Relaxed structures from a DFT study of the reaction Br* + H* → HBr(g) (recombinative desorption) at two neighbouring rebonded atoms at a step's foot (Si-Br and Ge-H) on otherwise clean Si(001)-2×1 with rebonded SB steps

They can include metastable forms and reference structures, such as a clean host or a free molecule. Learned potentials proposed many of the starting structures, and made any amorphous part.

A slab (GeH64Si203), relaxed in r2SCAN+rVV10 with the first 128 atoms held:
268
Lattice="15.3748 0 0 0 30.7495 0 0 0 22.5" pbc="T T F"
H 1.922 0.789 6
H 5.766 0.789 6
H 9.609 0.789 6
H 13.453 0.789 6
H 1.922 3.055 6
H 5.766 3.055 6
H 9.609 3.055 6
H 13.453 3.055 6
H 1.922 4.633 6
H 5.766 4.633 6
H 9.609 4.633 6
H 13.453 4.633 6
H 1.922 6.899 6
H 5.766 6.899 6
H 9.609 6.899 6
H 13.453 6.899 6
H 1.922 8.476 6
H 5.766 8.476 6
H 9.609 8.476 6
H 13.453 8.476 6
H 1.922 10.742 6
H 5.766 10.742 6
H 9.609 10.742 6
H 13.453 10.742 6
H 1.922 12.32 6
H 5.766 12.32 6
H 9.609 12.32 6
H 13.453 12.32 6
H 1.922 14.586 6
H 5.766 14.586 6
H 9.609 14.586 6
H 13.453 14.586 6
H 1.922 16.164 6
H 5.766 16.164 6
H 9.609 16.164 6
H 13.453 16.164 6
H 1.922 18.43 6
H 5.766 18.43 6
H 9.609 18.43 6
H 13.453 18.43 6
H 1.922 20.007 6
H 5.766 20.007 6
H 9.609 20.007 6
H 13.453 20.007 6
H 1.922 22.273 6
H 5.766 22.273 6
H 9.609 22.273 6
H 13.453 22.273 6
H 1.922 23.851 6
H 5.766 23.851 6
H 9.609 23.851 6
H 13.453 23.851 6
H 1.922 26.117 6
H 5.766 26.117 6
H 9.609 26.117 6
H 13.453 26.117 6
H 1.922 27.695 6
H 5.766 27.695 6
H 9.609 27.695 6
H 13.453 27.695 6
H 1.922 29.961 6
H 5.766 29.961 6
H 9.609 29.961 6
H 13.453 29.961 6
Si 1.922 1.922 6.968
Si 5.766 1.922 6.968
Si 9.609 1.922 6.968
Si 13.453 1.922 6.968
Si 1.922 5.766 6.968
Si 5.766 5.766 6.968
Si 9.609 5.766 6.968
Si 13.453 5.766 6.968
Si 1.922 9.609 6.968
Si 5.766 9.609 6.968
Si 9.609 9.609 6.968
Si 13.453 9.609 6.968
Si 1.922 13.453 6.968
Si 5.766 13.453 6.968
Si 9.609 13.453 6.968
Si 13.453 13.453 6.968
Si 1.922 17.297 6.968
Si 5.766 17.297 6.968
Si 9.609 17.297 6.968
Si 13.453 17.297 6.968
Si 1.922 21.14 6.968
Si 5.766 21.14 6.968
Si 9.609 21.14 6.968
Si 13.453 21.14 6.968
Si 1.922 24.984 6.968
Si 5.766 24.984 6.968
Si 9.609 24.984 6.968
Si 13.453 24.984 6.968
Si 1.922 28.828 6.968
Si 5.766 28.828 6.968
Si 9.609 28.828 6.968
Si 13.453 28.828 6.968
Si 0 1.922 8.327
Si 3.844 1.922 8.327
Si 7.687 1.922 8.327
Si 11.531 1.922 8.327
Si 0 5.766 8.327
Si 3.844 5.766 8.327
Si 7.687 5.766 8.327
Si 11.531 5.766 8.327
Si 0 9.609 8.327
Si 3.844 9.609 8.327
Si 7.687 9.609 8.327
Si 11.531 9.609 8.327
Si 0 13.453 8.327
Si 3.844 13.453 8.327
Si 7.687 13.453 8.327
Si 11.531 13.453 8.327
Si 0 17.297 8.327
Si 3.844 17.297 8.327
Si 7.687 17.297 8.327
Si 11.531 17.297 8.327
Si 0 21.14 8.327
Si 3.844 21.14 8.327
Si 7.687 21.14 8.327
Si 11.531 21.14 8.327
Si 0 24.984 8.327
Si 3.844 24.984 8.327
Si 7.687 24.984 8.327
Si 11.531 24.984 8.327
Si 0 28.828 8.327
Si 3.844 28.828 8.327
Si 7.687 28.828 8.327
Si 11.531 28.828 8.327
Si -0.001 3.833 9.615
Si 7.687 3.833 9.616
Si 3.842 3.854 9.615
Si 11.53 3.853 9.614
Si 0.006 11.53 9.623
Si 3.893 11.513 9.622
Si 7.707 11.53 9.622
Si 11.58 11.515 9.616
Si 0.012 26.907 9.618
Si 3.891 26.922 9.619
Si 7.701 26.907 9.618
Si 11.578 26.922 9.619
Si 3.849 15.376 9.673
Si 7.648 15.373 9.668
Si 11.538 15.377 9.675
Si 15.337 15.376 9.673
Si 3.875 19.219 9.718
Si 7.658 19.219 9.71
Si 11.567 19.219 9.714
Si 15.346 19.219 9.709
Si 3.847 23.061 9.673
Si 7.645 23.065 9.667
Si 11.535 23.06 9.675
Si 15.335 23.062 9.673
Si -0.001 7.703 9.791
Si 3.84 7.708 9.78
Si 7.682 7.703 9.791
Si 11.528 7.709 9.781
Si 3.84 30.736 9.793
Si 7.685 30.724 9.784
Si 11.528 30.736 9.793
Si 15.372 30.724 9.784
Si 1.92 3.843 10.939
Si 5.764 3.843 10.938
Si 9.609 3.843 10.938
Si 13.451 3.843 10.938
Si 1.953 11.491 10.887
Si 9.651 11.494 10.889
Si 1.954 26.945 10.886
Si 9.643 26.936 10.888
Si 5.809 11.571 10.978
Si 13.481 11.571 10.981
Si 1.904 15.358 10.964
Si 9.586 15.36 10.959
Si 1.918 19.219 11.012
Si 9.61 19.221 11.004
Si 1.902 23.08 10.964
Si 9.583 23.076 10.958
Si 5.803 26.865 10.971
Si 13.49 26.864 10.971
Si 5.744 15.41 11.076
Si 13.433 15.417 11.084
Si 5.742 23.03 11.076
Si 13.43 23.023 11.083
Si 1.923 7.734 11.226
Si 5.755 7.748 11.225
Si 9.604 7.736 11.22
Si 13.449 7.75 11.221
Si 5.773 19.221 11.186
Si 13.462 19.22 11.184
Si 1.91 30.701 11.228
Si 5.768 30.686 11.227
Si 9.599 30.699 11.229
Si 13.455 30.686 11.227
Si 1.928 13.387 12.202
Si 9.624 13.39 12.204
Si 9.614 25.041 12.207
Si 1.926 25.05 12.203
Si 1.901 17.268 12.315
Si 9.587 17.27 12.304
Si 1.899 21.171 12.315
Si 9.586 21.17 12.306
Si 5.739 13.457 12.363
Si 13.416 13.46 12.363
Si 5.736 24.985 12.361
Si 13.422 24.982 12.359
Si 1.812 2.009 12.457
Si 5.865 2.002 12.454
Si 9.502 2.009 12.457
Si 13.553 2.003 12.454
Si 2.028 5.677 12.456
Si 5.656 5.685 12.454
Si 9.715 5.68 12.452
Si 13.343 5.687 12.45
Si 2.011 9.789 12.539
Si 9.681 9.788 12.529
Si 1.998 28.644 12.537
Si 9.688 28.638 12.541
Si 5.648 9.805 12.56
Si 13.351 9.803 12.552
Si 5.773 17.253 12.556
Si 13.457 17.264 12.567
Si 5.772 21.189 12.556
Si 13.457 21.178 12.566
Si 5.661 28.624 12.552
Si 13.348 28.624 12.553
Si 3.841 2.901 13.192
Si 11.529 2.906 13.19
Si 7.685 4.792 13.186
Si 15.37 4.792 13.187
Si -0.001 10.699 13.324
Si 7.675 10.704 13.323
Si 7.681 27.727 13.344
Si 15.368 27.732 13.349
Si 3.803 12.936 13.614
Si 11.485 13.005 13.641
Si 0.037 13.157 13.567
Si 7.736 13.168 13.569
Si 0.037 25.277 13.572
Si 7.728 25.278 13.574
Si 3.801 25.506 13.614
Si 11.488 25.479 13.618
Si 0.104 17.102 13.838
Si 3.743 17.125 13.8
Si 7.789 17.062 13.827
Si 11.415 17.212 13.8
Si 0.103 21.338 13.839
Si 3.742 21.316 13.799
Si 11.414 21.259 13.795
Si 7.788 21.392 13.829
Si 7.682 2.564 13.896
Si 15.368 2.564 13.899
Si 3.843 5.13 13.904
Si 11.531 5.135 13.903
Si 3.811 10.449 13.986
Si 3.813 27.996 13.984
Si 11.501 27.981 13.984
Ge 11.493 10.427 14.116
Si 2.873 14.946 14.408
Si 10.57 15.024 14.422
Si 2.87 23.495 14.408
Si 10.579 23.459 14.424
Si 2.913 19.221 14.545
Si 8.502 19.23 14.575
Si 0.691 19.22 14.802
Si 10.723 19.236 14.845
Si 0.649 15.019 15.021
Si 8.346 15.02 15.049
Si 0.648 23.417 15.026
Si 8.352 23.436 15.051

A slab (GeH64Si203), relaxed in r2SCAN+rVV10 with the first 128 atoms held:
268
Lattice="15.3748 0 0 0 30.7495 0 0 0 22.5" pbc="T T F"
H 1.922 0.789 6
H 5.766 0.789 6
H 9.609 0.789 6
H 13.453 0.789 6
H 1.922 3.055 6
H 5.766 3.055 6
H 9.609 3.055 6
H 13.453 3.055 6
H 1.922 4.633 6
H 5.766 4.633 6
H 9.609 4.633 6
H 13.453 4.633 6
H 1.922 6.899 6
H 5.766 6.899 6
H 9.609 6.899 6
H 13.453 6.899 6
H 1.922 8.476 6
H 5.766 8.476 6
H 9.609 8.476 6
H 13.453 8.476 6
H 1.922 10.742 6
H 5.766 10.742 6
H 9.609 10.742 6
H 13.453 10.742 6
H 1.922 12.32 6
H 5.766 12.32 6
H 9.609 12.32 6
H 13.453 12.32 6
H 1.922 14.586 6
H 5.766 14.586 6
H 9.609 14.586 6
H 13.453 14.586 6
H 1.922 16.164 6
H 5.766 16.164 6
H 9.609 16.164 6
H 13.453 16.164 6
H 1.922 18.43 6
H 5.766 18.43 6
H 9.609 18.43 6
H 13.453 18.43 6
H 1.922 20.007 6
H 5.766 20.007 6
H 9.609 20.007 6
H 13.453 20.007 6
H 1.922 22.273 6
H 5.766 22.273 6
H 9.609 22.273 6
H 13.453 22.273 6
H 1.922 23.851 6
H 5.766 23.851 6
H 9.609 23.851 6
H 13.453 23.851 6
H 1.922 26.117 6
H 5.766 26.117 6
H 9.609 26.117 6
H 13.453 26.117 6
H 1.922 27.695 6
H 5.766 27.695 6
H 9.609 27.695 6
H 13.453 27.695 6
H 1.922 29.961 6
H 5.766 29.961 6
H 9.609 29.961 6
H 13.453 29.961 6
Si 1.922 1.922 6.968
Si 5.766 1.922 6.968
Si 9.609 1.922 6.968
Si 13.453 1.922 6.968
Si 1.922 5.766 6.968
Si 5.766 5.766 6.968
Si 9.609 5.766 6.968
Si 13.453 5.766 6.968
Si 1.922 9.609 6.968
Si 5.766 9.609 6.968
Si 9.609 9.609 6.968
Si 13.453 9.609 6.968
Si 1.922 13.453 6.968
Si 5.766 13.453 6.968
Si 9.609 13.453 6.968
Si 13.453 13.453 6.968
Si 1.922 17.297 6.968
Si 5.766 17.297 6.968
Si 9.609 17.297 6.968
Si 13.453 17.297 6.968
Si 1.922 21.14 6.968
Si 5.766 21.14 6.968
Si 9.609 21.14 6.968
Si 13.453 21.14 6.968
Si 1.922 24.984 6.968
Si 5.766 24.984 6.968
Si 9.609 24.984 6.968
Si 13.453 24.984 6.968
Si 1.922 28.828 6.968
Si 5.766 28.828 6.968
Si 9.609 28.828 6.968
Si 13.453 28.828 6.968
Si 0 1.922 8.327
Si 3.844 1.922 8.327
Si 7.687 1.922 8.327
Si 11.531 1.922 8.327
Si 0 5.766 8.327
Si 3.844 5.766 8.327
Si 7.687 5.766 8.327
Si 11.531 5.766 8.327
Si 0 9.609 8.327
Si 3.844 9.609 8.327
Si 7.687 9.609 8.327
Si 11.531 9.609 8.327
Si 0 13.453 8.327
Si 3.844 13.453 8.327
Si 7.687 13.453 8.327
Si 11.531 13.453 8.327
Si 0 17.297 8.327
Si 3.844 17.297 8.327
Si 7.687 17.297 8.327
Si 11.531 17.297 8.327
Si 0 21.14 8.327
Si 3.844 21.14 8.327
Si 7.687 21.14 8.327
Si 11.531 21.14 8.327
Si 0 24.984 8.327
Si 3.844 24.984 8.327
Si 7.687 24.984 8.327
Si 11.531 24.984 8.327
Si 0 28.828 8.327
Si 3.844 28.828 8.327
Si 7.687 28.828 8.327
Si 11.531 28.828 8.327
Si 3.845 3.834 9.616
Si 11.532 3.834 9.616
Si 0.002 3.854 9.614
Si 7.689 3.854 9.614
Si 3.833 11.53 9.619
Si 7.644 11.515 9.619
Si 11.52 11.528 9.62
Si 15.327 11.515 9.619
Si 3.831 26.907 9.618
Si 7.64 26.923 9.618
Si 11.518 26.907 9.618
Si 15.328 26.923 9.618
Si 3.878 15.374 9.672
Si 7.677 15.377 9.674
Si 11.564 15.374 9.672
Si 15.366 15.377 9.673
Si 3.876 19.219 9.711
Si 7.657 19.219 9.717
Si 11.564 19.219 9.709
Si 15.345 19.219 9.715
Si 3.878 23.063 9.672
Si 7.678 23.061 9.673
Si 11.566 23.063 9.671
Si 15.366 23.061 9.674
Si 0.006 7.707 9.778
Si 3.847 7.703 9.794
Si 7.689 7.707 9.778
Si 11.533 7.705 9.797
Si 0.004 30.737 9.793
Si 3.847 30.724 9.783
Si 7.692 30.736 9.793
Si 11.534 30.724 9.783
Si 1.923 3.843 10.939
Si 5.768 3.843 10.939
Si 9.61 3.842 10.938
Si 13.456 3.842 10.938
Si 1.89 11.49 10.886
Si 9.58 11.488 10.889
Si 1.89 26.946 10.886
Si 9.576 26.946 10.886
Si 5.731 11.57 10.973
Si 13.416 11.568 10.973
Si 1.937 15.357 10.964
Si 9.623 15.356 10.965
Si 1.927 19.218 11.011
Si 9.616 19.22 11.011
Si 1.938 23.08 10.965
Si 9.625 23.082 10.962
Si 5.728 26.867 10.971
Si 13.416 26.868 10.97
Si 5.783 15.411 11.082
Si 13.471 15.41 11.079
Si 5.783 23.027 11.081
Si 13.47 23.028 11.078
Si 1.922 7.732 11.226
Si 5.774 7.747 11.226
Si 9.602 7.729 11.226
Si 13.468 7.744 11.223
Si 5.763 19.22 11.187
Si 13.451 19.22 11.183
Si 1.933 30.702 11.227
Si 5.764 30.688 11.226
Si 9.621 30.701 11.228
Si 13.451 30.687 11.226
Si 1.914 13.386 12.203
Si 9.606 13.385 12.204
Si 1.916 25.05 12.204
Si 9.607 25.05 12.203
Si 1.941 17.267 12.314
Si 9.63 17.267 12.313
Si 1.941 21.17 12.315
Si 9.632 21.173 12.31
Si 5.799 13.453 12.361
Si 13.485 13.453 12.361
Si 5.797 24.986 12.359
Si 13.485 24.987 12.356
Si 2.031 2.009 12.457
Si 5.667 2.002 12.454
Si 9.719 2.009 12.457
Si 13.354 2.002 12.454
Si 1.814 5.676 12.457
Si 5.877 5.684 12.455
Si 9.5 5.674 12.457
Si 13.566 5.682 12.454
Si 1.842 9.789 12.535
Si 9.492 9.783 12.525
Si 13.601 9.802 12.536
Si 1.844 28.645 12.537
Si 9.534 28.644 12.537
Si 5.872 9.808 12.552
Si 5.757 17.257 12.562
Si 13.443 17.257 12.556
Si 5.758 21.183 12.562
Si 13.442 21.184 12.556
Si 5.871 28.627 12.552
Si 13.559 28.627 12.552
Si 0.003 2.903 13.192
Si 7.691 2.903 13.192
Si 3.848 4.791 13.187
Si 11.535 4.791 13.185
Si 3.85 10.696 13.342
Si 3.851 27.733 13.344
Si 11.539 27.734 13.349
Ge 11.539 10.669 13.437
Si 0.041 12.929 13.615
Si 7.733 12.938 13.618
Si 3.805 13.155 13.568
Si 11.492 13.216 13.577
Si 3.806 25.279 13.571
Si 11.496 25.28 13.571
Si 0.041 25.507 13.614
Si 7.731 25.507 13.614
Si 0.097 17.126 13.796
Si 3.736 17.1 13.838
Si 7.789 17.132 13.803
Si 11.427 17.124 13.836
Si 0.097 21.314 13.797
Si 3.737 21.339 13.838
Si 7.792 21.317 13.799
Si 11.426 21.339 13.834
Si 3.85 2.563 13.897
Si 11.538 2.563 13.898
Si 0.001 5.132 13.911
Si 7.687 5.132 13.911
Si 0.042 10.436 13.988
Si 7.708 10.444 13.984
Si 0.031 27.998 13.988
Si 7.72 27.996 13.982
Si 0.961 14.944 14.408
Si 8.666 14.954 14.409
Si 0.964 23.494 14.408
Si 8.667 23.498 14.404
Si 8.643 19.225 14.534
Si 0.918 19.22 14.554
Si 3.141 19.219 14.793
Si 10.862 19.231 14.835
Si 3.184 15.018 15.016
Si 10.886 15.054 15.028
Si 3.188 23.418 15.021
Si 10.89 23.419 15.028

A slab (GeH64Si203), relaxed in r2SCAN+rVV10 with the first 128 atoms held:
268
Lattice="15.3748 0 0 0 30.7495 0 0 0 22.5" pbc="T T F"
H 1.922 0.789 6
H 5.766 0.789 6
H 9.609 0.789 6
H 13.453 0.789 6
H 1.922 3.055 6
H 5.766 3.055 6
H 9.609 3.055 6
H 13.453 3.055 6
H 1.922 4.633 6
H 5.766 4.633 6
H 9.609 4.633 6
H 13.453 4.633 6
H 1.922 6.899 6
H 5.766 6.899 6
H 9.609 6.899 6
H 13.453 6.899 6
H 1.922 8.476 6
H 5.766 8.476 6
H 9.609 8.476 6
H 13.453 8.476 6
H 1.922 10.742 6
H 5.766 10.742 6
H 9.609 10.742 6
H 13.453 10.742 6
H 1.922 12.32 6
H 5.766 12.32 6
H 9.609 12.32 6
H 13.453 12.32 6
H 1.922 14.586 6
H 5.766 14.586 6
H 9.609 14.586 6
H 13.453 14.586 6
H 1.922 16.164 6
H 5.766 16.164 6
H 9.609 16.164 6
H 13.453 16.164 6
H 1.922 18.43 6
H 5.766 18.43 6
H 9.609 18.43 6
H 13.453 18.43 6
H 1.922 20.007 6
H 5.766 20.007 6
H 9.609 20.007 6
H 13.453 20.007 6
H 1.922 22.273 6
H 5.766 22.273 6
H 9.609 22.273 6
H 13.453 22.273 6
H 1.922 23.851 6
H 5.766 23.851 6
H 9.609 23.851 6
H 13.453 23.851 6
H 1.922 26.117 6
H 5.766 26.117 6
H 9.609 26.117 6
H 13.453 26.117 6
H 1.922 27.695 6
H 5.766 27.695 6
H 9.609 27.695 6
H 13.453 27.695 6
H 1.922 29.961 6
H 5.766 29.961 6
H 9.609 29.961 6
H 13.453 29.961 6
Si 1.922 1.922 6.968
Si 5.766 1.922 6.968
Si 9.609 1.922 6.968
Si 13.453 1.922 6.968
Si 1.922 5.766 6.968
Si 5.766 5.766 6.968
Si 9.609 5.766 6.968
Si 13.453 5.766 6.968
Si 1.922 9.609 6.968
Si 5.766 9.609 6.968
Si 9.609 9.609 6.968
Si 13.453 9.609 6.968
Si 1.922 13.453 6.968
Si 5.766 13.453 6.968
Si 9.609 13.453 6.968
Si 13.453 13.453 6.968
Si 1.922 17.297 6.968
Si 5.766 17.297 6.968
Si 9.609 17.297 6.968
Si 13.453 17.297 6.968
Si 1.922 21.14 6.968
Si 5.766 21.14 6.968
Si 9.609 21.14 6.968
Si 13.453 21.14 6.968
Si 1.922 24.984 6.968
Si 5.766 24.984 6.968
Si 9.609 24.984 6.968
Si 13.453 24.984 6.968
Si 1.922 28.828 6.968
Si 5.766 28.828 6.968
Si 9.609 28.828 6.968
Si 13.453 28.828 6.968
Si 0 1.922 8.327
Si 3.844 1.922 8.327
Si 7.687 1.922 8.327
Si 11.531 1.922 8.327
Si 0 5.766 8.327
Si 3.844 5.766 8.327
Si 7.687 5.766 8.327
Si 11.531 5.766 8.327
Si 0 9.609 8.327
Si 3.844 9.609 8.327
Si 7.687 9.609 8.327
Si 11.531 9.609 8.327
Si 0 13.453 8.327
Si 3.844 13.453 8.327
Si 7.687 13.453 8.327
Si 11.531 13.453 8.327
Si 0 17.297 8.327
Si 3.844 17.297 8.327
Si 7.687 17.297 8.327
Si 11.531 17.297 8.327
Si 0 21.14 8.327
Si 3.844 21.14 8.327
Si 7.687 21.14 8.327
Si 11.531 21.14 8.327
Si 0 24.984 8.327
Si 3.844 24.984 8.327
Si 7.687 24.984 8.327
Si 11.531 24.984 8.327
Si 0 28.828 8.327
Si 3.844 28.828 8.327
Si 7.687 28.828 8.327
Si 11.531 28.828 8.327
Si -0.001 3.834 9.615
Si 7.686 3.834 9.615
Si 3.842 3.854 9.615
Si 11.529 3.854 9.614
Si 0.006 11.53 9.623
Si 3.892 11.512 9.622
Si 7.705 11.529 9.621
Si 11.579 11.515 9.615
Si 0.012 26.907 9.618
Si 3.89 26.923 9.618
Si 7.7 26.908 9.618
Si 11.578 26.923 9.618
Si 3.853 15.377 9.674
Si 7.654 15.374 9.673
Si 11.541 15.377 9.673
Si 15.341 15.375 9.671
Si 3.873 19.219 9.716
Si 7.654 19.219 9.71
Si 11.56 19.219 9.716
Si 15.343 19.219 9.71
Si 3.852 23.061 9.674
Si 7.652 23.063 9.671
Si 11.54 23.061 9.673
Si 15.34 23.063 9.671
Si 0 7.702 9.791
Si 3.839 7.708 9.78
Si 7.682 7.702 9.791
Si 11.527 7.708 9.781
Si 3.839 30.737 9.793
Si 7.685 30.724 9.783
Si 11.527 30.737 9.793
Si 15.372 30.724 9.783
Si 1.921 3.843 10.938
Si 5.763 3.843 10.938
Si 9.608 3.842 10.938
Si 13.451 3.843 10.938
Si 1.953 11.489 10.889
Si 9.65 11.486 10.888
Si 1.954 26.946 10.886
Si 9.641 26.947 10.886
Si 5.807 11.569 10.977
Si 13.481 11.567 10.978
Si 1.906 15.357 10.964
Si 9.595 15.354 10.965
Si 1.916 19.219 11.011
Si 9.602 19.221 11.011
Si 1.905 23.081 10.965
Si 9.593 23.084 10.961
Si 5.802 26.868 10.97
Si 13.49 26.869 10.971
Si 5.749 15.411 11.08
Si 13.437 15.41 11.078
Si 5.747 23.029 11.08
Si 13.435 23.029 11.079
Si 1.923 7.733 11.227
Si 5.755 7.747 11.225
Si 9.603 7.732 11.22
Si 13.449 7.748 11.221
Si 5.766 19.22 11.185
Si 13.455 19.221 11.184
Si 1.91 30.702 11.228
Si 5.767 30.688 11.226
Si 9.598 30.703 11.228
Si 13.454 30.688 11.226
Si 1.927 13.387 12.203
Si 9.626 13.382 12.204
Si 1.924 25.051 12.204
Si 9.613 25.052 12.203
Si 1.9 17.268 12.314
Si 9.585 17.267 12.31
Si 1.899 21.17 12.313
Si 9.585 21.176 12.31
Si 5.735 13.454 12.361
Si 13.414 13.455 12.361
Si 5.732 24.987 12.358
Si 13.42 24.987 12.357
Si 1.812 2.009 12.457
Si 5.865 2.003 12.454
Si 9.499 2.01 12.457
Si 13.552 2.003 12.454
Si 2.028 5.676 12.457
Si 5.654 5.684 12.455
Si 9.714 5.678 12.453
Si 13.344 5.686 12.451
Si 2.013 9.788 12.542
Si 9.68 9.782 12.527
Si 13.352 9.8 12.55
Si 1.997 28.645 12.537
Si 9.685 28.646 12.538
Si 5.645 9.804 12.56
Si 5.773 17.258 12.559
Si 13.461 17.257 12.557
Si 5.773 21.184 12.559
Si 13.461 21.184 12.558
Si 5.66 28.628 12.552
Si 13.348 28.628 12.553
Si 3.84 2.901 13.192
Si 11.528 2.903 13.192
Si 7.683 4.788 13.186
Si 15.37 4.788 13.186
Si -0.001 10.697 13.325
Si 7.674 10.699 13.32
Si 7.679 27.735 13.347
Si 15.367 27.735 13.349
Si 3.802 12.934 13.616
Si 11.488 12.974 13.639
Si 0.034 13.154 13.566
Si 7.732 13.164 13.566
Si 0.035 25.28 13.572
Si 7.723 25.281 13.57
Si 3.8 25.507 13.614
Si 11.488 25.508 13.613
Si 0.103 17.097 13.836
Si 3.741 17.126 13.798
Si 7.792 17.114 13.836
Si 11.429 17.145 13.799
Si 0.103 21.342 13.836
Si 3.741 21.314 13.797
Si 7.792 21.338 13.836
Si 11.428 21.322 13.795
Si 7.68 2.56 13.901
Si 15.368 2.56 13.901
Si 3.843 5.13 13.907
Si 11.53 5.133 13.902
Si 3.812 10.446 13.993
Si 3.812 27.997 13.985
Si 11.499 27.998 13.985
Ge 11.494 10.408 14.117
Si 2.87 14.945 14.405
Si 10.554 14.982 14.41
Si 2.869 23.496 14.405
Si 10.557 23.499 14.407
Si 10.575 19.233 14.532
Si 2.917 19.22 14.552
Si 0.694 19.219 14.785
Si 8.357 19.226 14.835
Si 0.647 15.015 15.024
Si 8.334 15.034 15.019
Si 0.647 23.42 15.028
Si 8.334 23.419 15.021
